Relaxed crystal structures

AlZrTe (I4/mmm), relaxed in r2SCAN+rVV10:
{"group": "I4/mmm", "cell": {"a": 3.918, "c": 17.185}, "sites": [["Zr", "4e", 0, 0, 0.1264], ["Al", "4c", 0, 0.5, 0], ["Te", "4e", 0, 0, 0.3126]]}

YZrTe (I4/mmm), relaxed in r2SCAN+rVV10:
{"group": "I4/mmm", "cell": {"a": 4.24, "c": 16.494}, "sites": [["Y", "4e", 0, 0, 0.1776], ["Zr", "4c", 0, 0.5, 0], ["Te", "4e", 0, 0, 0.3676]]}

CaZrTe (I4/mmm), no spin, relaxed in r2SCAN+rVV10:
{"group": "I4/mmm", "cell": {"a": 4.325, "c": 16.672}, "sites": [["Ca", "4e", 0, 0, 0.1742], ["Zr", "4c", 0, 0.5, 0], ["Te", "4e", 0, 0, 0.3684]]}

LaZrBi (I4/mmm), relaxed in r2SCAN+rVV10:
{"group": "I4/mmm", "cell": {"a": 4.417, "c": 17.904}, "sites": [["La", "4e", 0, 0, 0.1787], ["Zr", "4c", 0, 0.5, 0], ["Bi", "4e", 0, 0, 0.3771]]}

NiZrTe (I4/mmm), relaxed in r2SCAN+rVV10:
{"group": "I4/mmm", "cell": {"a": 3.62, "c": 19.786}, "sites": [["Zr", "4e", 0, 0, 0.0985], ["Ni", "4c", 0, 0.5, 0], ["Te", "4e", 0, 0, 0.3285]]}

ZrSiTe (I4/mmm), relaxed in r2SCAN+rVV10:
{"group": "I4/mmm", "cell": {"a": 3.678, "c": 20.337}, "sites": [["Zr", "4e", 0, 0, 0.1023], ["Si", "4c", 0, 0.5, 0], ["Te", "4e", 0, 0, 0.3276]]}
